Relaxed structures: F-43m AlSb(110) on Pnma BaCeO3(010)

3 cells of AlSb(110) on 2 of BaCeO3(010), with [001] along [100]; the film is strained by +0.7% and −4.7% in the plane and +0.9% along its normal. The learned potential PET-MAD placed the film on the substrate, for up to three pairs of terminations. DFT then relaxed up to 6 Å on each side of the interface, with the rest of the substrate held and the rest of the film rigid, and the same atoms of each slab alone.

The interface (33 Al, 20 Ba, 20 Ce, 60 O and 33 Sb atoms), relaxed in r2SCAN+rVV10:
166
Lattice="6.2092 0 0 0 12.4651 0 0 0 60.48" pbc="T T F"
O 3.321 3.578 7.926
O 0.221 5.765 7.926
O 3.321 9.81 7.926
O 0.221 11.998 7.926
Ba 5.971 3.268 7.967
Ba 2.868 6.078 7.969
Ba 5.971 9.501 7.967
Ba 2.868 12.31 7.969
O 4.304 1.198 9.679
O 1.199 1.917 9.68
O 4.304 7.43 9.679
O 1.199 8.15 9.68
Ce 6.197 0.03 10.023
Ce 3.092 3.086 10.022
Ce 6.197 6.262 10.023
Ce 3.092 9.318 10.022
O 5.048 4.304 10.285
O 1.945 5.045 10.287
O 5.048 10.537 10.285
O 1.945 11.277 10.287
O 6.076 0.482 12.245
O 2.976 2.635 12.246
O 6.076 6.714 12.245
O 2.976 8.868 12.246
Ba 0.153 3.139 12.277
Ba 3.259 6.213 12.279
Ba 0.153 9.371 12.277
Ba 3.259 12.446 12.279
O 4.842 4.493 14.083
O 1.737 4.856 14.083
O 4.842 10.726 14.083
O 1.737 11.088 14.083
Ce 0 0 14.456
Ce 3.105 3.116 14.456
Ce 0 6.233 14.456
Ce 3.105 9.349 14.456
O 4.472 1.377 14.829
O 1.368 1.74 14.829
O 4.472 7.609 14.829
O 1.368 7.972 14.829
Ba 2.965 0.041 16.647
Ba 6.07 3.075 16.647
O 3.206 3.612 16.647
O 0.101 5.737 16.647
Ba 2.965 6.274 16.647
Ba 6.07 9.308 16.647
O 3.206 9.845 16.647
O 0.101 11.969 16.647
O 4.472 1.377 18.465
O 1.368 1.74 18.465
O 4.472 7.609 18.465
O 1.368 7.972 18.465
Ce 0 0 18.838
Ce 3.105 3.116 18.838
Ce 0 6.233 18.838
Ce 3.105 9.349 18.838
O 4.842 4.493 19.211
O 1.737 4.856 19.211
O 4.842 10.726 19.211
O 1.737 11.088 19.211
O 6.108 0.496 21.029
O 3.003 2.62 21.029
Ba 0.14 3.158 21.029
Ba 3.244 6.191 21.029
O 6.108 6.728 21.029
O 3.003 8.853 21.029
Ba 0.14 9.39 21.029
Ba 3.244 12.424 21.029
O 4.842 4.493 22.847
O 1.737 4.856 22.847
O 4.842 10.726 22.847
O 1.737 11.088 22.847
Ce 0.004 0.013 23.195
Ce 3.118 3.11 23.221
Ce 0.003 6.243 23.207
Ce 3.138 9.336 23.214
O 4.455 1.367 23.435
O 4.463 7.595 23.414
O 1.364 1.75 23.556
O 1.392 7.956 23.608
Ba 3.108 12.417 25.325
Ba 6.094 3.166 25.389
Ba 3.111 6.29 25.435
O 5.858 11.938 25.366
O 3.425 3.594 25.458
O 5.853 5.904 25.471
Ba 6.154 9.269 25.465
O 3.461 9.672 25.504
O 1.52 1.546 26.765
O 4.57 1.482 27.058
O 1.557 7.764 27.074
O 1.497 4.631 27.177
O 1.567 10.879 27.191
Ce 0.017 0.047 27.401
O 4.633 7.754 27.416
Ce 2.976 3.005 27.523
Ce 0.061 6.234 27.581
Ce 3.045 9.366 27.631
O 4.736 4.14 28.517
O 4.644 11.091 28.555
Al 5.469 3.606 30.026
Sb 0.651 1.288 30.211
Al 5.266 11.394 30.182
Sb 0.967 9.554 30.28
Sb 1.157 5.403 30.438
Al 5.927 7.456 31.085
Sb 3.976 3.29 32.339
Al 2.21 1.294 32.378
Sb 3.854 11.67 32.433
Al 2.262 9.599 32.583
Al 2.397 5.326 32.735
Sb 3.862 7.503 32.663
Sb 0.833 1.241 34.68
Al 5.357 3.257 34.656
Al 5.36 11.675 34.669
Sb 0.75 5.35 34.783
Al 5.442 7.487 34.789
Sb 0.77 9.597 34.761
Al 2.295 1.229 36.918
Sb 3.9 3.306 36.917
Al 2.295 5.384 36.918
Sb 3.9 7.461 36.917
Al 2.295 9.539 36.918
Sb 3.9 11.616 36.917
Sb 0.796 1.229 39.116
Al 5.399 3.307 39.116
Sb 0.796 5.384 39.116
Al 5.399 7.462 39.116
Sb 0.796 9.539 39.116
Al 5.399 11.617 39.116
Al 2.295 1.229 41.314
Sb 3.9 3.306 41.314
Al 2.295 5.384 41.314
Sb 3.9 7.461 41.314
Al 2.295 9.539 41.314
Sb 3.9 11.616 41.314
Sb 0.796 1.229 43.512
Al 5.399 3.307 43.513
Sb 0.796 5.384 43.512
Al 5.399 7.462 43.513
Sb 0.796 9.539 43.512
Al 5.399 11.617 43.513
Al 2.295 1.229 45.711
Sb 3.9 3.306 45.711
Al 2.295 5.384 45.711
Sb 3.9 7.461 45.711
Al 2.295 9.539 45.711
Sb 3.9 11.616 45.711
Sb 0.822 1.236 47.932
Al 5.415 3.313 47.881
Sb 0.822 5.391 47.932
Al 5.415 7.468 47.881
Sb 0.822 9.546 47.932
Al 5.415 11.623 47.881
Sb 3.884 3.319 50.052
Sb 3.884 7.474 50.052
Sb 3.884 11.629 50.052
Al 2.261 1.241 50.208
Al 2.261 5.396 50.208
Al 2.261 9.552 50.208
Al 5.911 3.317 51.717
Al 5.911 7.472 51.717
Al 5.911 11.627 51.717
Sb 1.012 1.239 52.569
Sb 1.012 5.394 52.569
Sb 1.012 9.549 52.569

The strained slab of F-43m AlSb(110) alone (33 Al and 33 Sb atoms), relaxed in r2SCAN+rVV10:
66
Lattice="6.2092 0 0 0 12.4651 0 0 0 35.84" pbc="T T F"
Sb 1.015 1.214 6.664
Sb 1.014 5.369 6.665
Sb 1.015 9.524 6.664
Al 5.915 3.291 7.517
Al 5.915 7.447 7.517
Al 5.915 11.602 7.518
Al 2.266 1.216 9.027
Al 2.265 5.371 9.028
Al 2.265 9.528 9.027
Sb 3.889 3.293 9.183
Sb 3.888 7.449 9.183
Sb 3.89 11.604 9.183
Sb 0.828 1.211 11.303
Sb 0.828 5.366 11.304
Sb 0.828 9.521 11.303
Al 5.422 3.288 11.354
Al 5.422 7.443 11.354
Al 5.422 11.599 11.353
Al 2.3 1.204 13.524
Sb 3.906 3.281 13.524
Al 2.3 5.359 13.524
Sb 3.906 7.436 13.524
Al 2.3 9.514 13.524
Sb 3.906 11.591 13.524
Sb 0.801 1.204 15.722
Al 5.404 3.282 15.723
Sb 0.801 5.359 15.722
Al 5.404 7.437 15.723
Sb 0.801 9.514 15.722
Al 5.404 11.592 15.723
Al 2.3 1.204 17.921
Sb 3.906 3.281 17.921
Al 2.3 5.359 17.921
Sb 3.906 7.436 17.921
Al 2.3 9.514 17.921
Sb 3.906 11.591 17.921
Sb 0.801 1.204 20.119
Al 5.404 3.282 20.119
Sb 0.801 5.359 20.119
Al 5.404 7.437 20.119
Sb 0.801 9.514 20.119
Al 5.404 11.592 20.119
Al 2.3 1.204 22.318
Sb 3.906 3.281 22.317
Al 2.3 5.359 22.318
Sb 3.906 7.436 22.317
Al 2.3 9.514 22.318
Sb 3.906 11.591 22.317
Sb 0.827 1.211 24.538
Al 5.42 3.288 24.487
Sb 0.827 5.366 24.538
Al 5.42 7.443 24.487
Sb 0.827 9.521 24.538
Al 5.42 11.598 24.487
Sb 3.889 3.294 26.658
Sb 3.889 7.449 26.658
Sb 3.889 11.604 26.658
Al 2.266 1.216 26.814
Al 2.266 5.372 26.814
Al 2.266 9.527 26.814
Al 5.916 3.292 28.324
Al 5.916 7.447 28.324
Al 5.916 11.602 28.324
Sb 1.017 1.214 29.176
Sb 1.017 5.369 29.176
Sb 1.017 9.524 29.176

The interface (33 Al, 20 Ba, 20 Ce, 60 O and 33 Sb atoms), relaxed in r2SCAN+rVV10:
166
Lattice="6.2092 0 0 0 12.4651 0 0 0 60.48" pbc="T T F"
Ce 3.08 3.145 7.795
O 1.5 4.64 7.785
O 4.603 4.708 7.778
Ce 6.184 6.206 7.796
Ce 3.08 9.377 7.795
O 1.5 10.873 7.785
O 4.603 10.941 7.778
Ce 6.184 12.438 7.796
O 1.541 1.547 8.152
O 4.648 1.566 8.15
O 1.541 7.78 8.152
O 4.648 7.799 8.15
Ba 3.062 0.01 9.846
Ba 6.165 3.111 9.843
Ba 3.062 6.242 9.846
Ba 6.165 9.344 9.843
O 3.13 3.499 9.943
O 0.017 5.848 9.943
O 3.13 9.731 9.943
O 0.017 12.081 9.943
O 4.423 1.337 11.823
O 1.32 1.777 11.82
O 4.423 7.569 11.823
O 1.32 8.009 11.82
Ce 0 0 12.137
Ce 3.105 3.116 12.137
Ce 0 6.233 12.137
Ce 3.105 9.349 12.137
O 4.842 4.493 12.51
O 1.737 4.856 12.51
O 4.842 10.726 12.51
O 1.737 11.088 12.51
O 6.108 0.496 14.328
O 3.003 2.62 14.328
Ba 0.14 3.158 14.328
Ba 3.244 6.191 14.328
O 6.108 6.728 14.328
O 3.003 8.853 14.328
Ba 0.14 9.39 14.328
Ba 3.244 12.424 14.328
O 4.842 4.493 16.146
O 1.737 4.856 16.146
O 4.842 10.726 16.146
O 1.737 11.088 16.146
Ce 0 0 16.52
Ce 3.105 3.116 16.52
Ce 0 6.233 16.52
Ce 3.105 9.349 16.52
O 4.472 1.377 16.893
O 1.368 1.74 16.893
O 4.472 7.609 16.893
O 1.368 7.972 16.893
Ba 2.965 0.041 18.711
Ba 6.07 3.075 18.711
O 3.206 3.612 18.711
O 0.101 5.737 18.711
Ba 2.965 6.274 18.711
Ba 6.07 9.308 18.711
O 3.206 9.845 18.711
O 0.101 11.969 18.711
O 4.472 1.377 20.529
O 1.368 1.74 20.529
O 4.472 7.609 20.529
O 1.368 7.972 20.529
Ce 0 0 20.902
Ce 3.105 3.116 20.902
Ce 0 6.233 20.902
Ce 3.105 9.349 20.902
O 4.842 4.493 21.275
O 1.737 4.856 21.275
O 4.842 10.726 21.275
O 1.737 11.088 21.275
O 2.932 2.614 23.04
O 6.2 0.378 23.086
Ba 0.146 3.133 23.099
Ba 3.275 6.19 23.063
O 6.082 6.797 23.111
Ba 0.146 9.407 23.098
Ba 3.249 12.426 23.122
O 2.978 8.914 23.179
O 4.902 4.49 24.867
O 1.873 5.024 24.935
O 4.931 10.555 25.094
Ce 3.103 3.136 25.228
Ce 0.026 0.048 25.301
O 4.333 1.254 25.292
Ce 0 6.257 25.357
Ce 3.132 9.288 25.368
O 1.915 11.149 25.36
O 1.223 1.912 25.562
O 4.393 7.609 25.923
O 1.372 8.098 25.865
Ba 3.218 0.129 27.337
O 3.386 3.351 27.331
O 0.228 5.56 27.296
O 5.856 12.326 27.332
Ba 6.004 3.067 27.439
Ba 2.864 5.972 27.42
Ba 6.073 9.661 27.509
O 3.626 10.069 28.346
Al 3.091 10.03 29.993
Sb 1.493 7.919 30.286
Sb 1.429 12.13 30.323
Sb 1.599 3.802 30.435
Al 2.833 1.646 31.177
Al 2.819 5.935 31.243
Sb 4.66 10.039 32.392
Al 0.21 8.091 32.612
Al 0.2 3.808 32.7
Al 0.206 11.987 32.657
Sb 4.881 1.672 32.782
Sb 4.883 5.942 32.807
Al 3.374 10.026 34.777
Al 3.278 1.696 34.911
Sb 1.703 3.8 34.892
Al 3.269 5.911 34.924
Sb 1.679 8.006 34.852
Sb 1.694 12.059 34.872
Sb 4.804 1.72 37.07
Al 0.201 3.798 37.071
Sb 4.804 5.875 37.07
Al 0.201 7.953 37.071
Sb 4.804 10.03 37.07
Al 0.201 12.108 37.071
Al 3.306 1.721 39.269
Sb 1.7 3.798 39.269
Al 3.306 5.876 39.269
Sb 1.7 7.953 39.269
Al 3.306 10.031 39.269
Sb 1.7 12.108 39.269
Sb 4.804 1.72 41.467
Al 0.201 3.798 41.468
Sb 4.804 5.875 41.467
Al 0.201 7.953 41.468
Sb 4.804 10.03 41.467
Al 0.201 12.108 41.468
Al 3.306 1.721 43.666
Sb 1.7 3.798 43.666
Al 3.306 5.876 43.666
Sb 1.7 7.953 43.666
Al 3.306 10.031 43.666
Sb 1.7 12.108 43.666
Sb 4.804 1.72 45.864
Al 0.201 3.798 45.864
Sb 4.804 5.875 45.864
Al 0.201 7.953 45.864
Sb 4.804 10.03 45.864
Al 0.201 12.108 45.864
Al 3.29 1.727 48.034
Al 3.29 5.882 48.034
Al 3.29 10.037 48.034
Sb 1.674 3.805 48.085
Sb 1.674 7.96 48.085
Sb 1.674 12.115 48.085
Sb 4.821 1.733 50.205
Sb 4.821 5.888 50.205
Sb 4.821 10.043 50.205
Al 0.235 3.81 50.361
Al 0.235 7.965 50.361
Al 0.235 12.12 50.361
Al 2.794 1.731 51.87
Al 2.794 5.886 51.87
Al 2.794 10.041 51.87
Sb 1.484 3.808 52.723
Sb 1.484 7.963 52.723
Sb 1.484 12.118 52.723
